Relaxed structures: P4/nmm PrOI(001) on Fm-3m LiF(100)

1 cell of PrOI(001) on 2 of LiF(100), with [010] along [001]; the film is strained by −3.4% and −3.4% in the plane and +7.2% along its normal. The learned potential PET-MAD placed the film on the substrate, for up to three pairs of terminations. DFT then relaxed up to 6 Å on each side of the interface, with the rest of the substrate held and the rest of the film rigid, and the same atoms of each slab alone.

The interface (18 F, 4 I, 18 Li, 4 O and 4 Pr atoms), relaxed in r2SCAN+rVV10:
48
Lattice="2.8046 2.8046 0 -2.8046 2.8046 0 0 0 50.4" pbc="T T F"
F -1.398 1.402 7.464
Li -2.803 2.803 7.546
Li 0.001 2.803 7.546
F -1.398 4.207 7.464
Li -1.398 1.404 9.48
F -2.802 2.804 9.491
F 0.003 2.804 9.491
Li -1.398 4.209 9.48
Li 0 0 11.48
F -1.402 1.402 11.48
F 1.402 1.402 11.48
Li 0 2.805 11.48
F 0 0 13.463
Li -1.402 1.402 13.463
Li 1.402 1.402 13.463
F 0 2.805 13.463
Li 0 0 15.446
F -1.402 1.402 15.446
F 1.402 1.402 15.446
Li 0 2.805 15.446
F 0 0 17.429
Li -1.402 1.402 17.429
Li 1.402 1.402 17.429
F 0 2.805 17.429
F 1.401 1.402 19.42
Li -0.002 2.804 19.415
Li 2.803 2.804 19.414
F 1.401 4.207 19.42
Li 1.4 1.402 21.411
F -0.002 2.805 21.405
F 2.803 2.805 21.405
Li 1.4 4.207 21.411
Li -0.003 2.804 23.35
F 1.4 1.402 23.413
Li 2.802 2.805 23.352
F 1.4 4.207 23.413
I -0.017 5.588 26.557
Pr -0.017 2.784 28.492
O -1.419 4.186 29.735
O 1.385 4.186 29.735
Pr -0.017 5.588 30.975
I -0.016 2.78 32.927
I -0.018 5.586 36.44
Pr -0.017 2.782 38.394
O -1.418 4.181 39.668
O 1.384 4.181 39.664
Pr -0.019 5.582 40.935
I -0.018 2.776 42.918

The strained slab of P4/nmm PrOI(001) alone (4 I, 4 O and 4 Pr atoms), relaxed in r2SCAN+rVV10:
12
Lattice="2.8046 2.8046 0 -2.8046 2.8046 0 0 0 30.24" pbc="T T F"
I -0.016 5.591 6.981
Pr -0.016 2.787 8.929
O -1.419 4.189 10.17
O 1.386 4.189 10.17
Pr -0.016 5.592 11.411
I -0.016 2.784 13.364
I -0.017 5.589 16.877
Pr -0.017 2.785 18.83
O -1.418 4.184 20.105
O 1.384 4.184 20.101
Pr -0.019 5.585 21.372
I -0.018 2.779 23.354
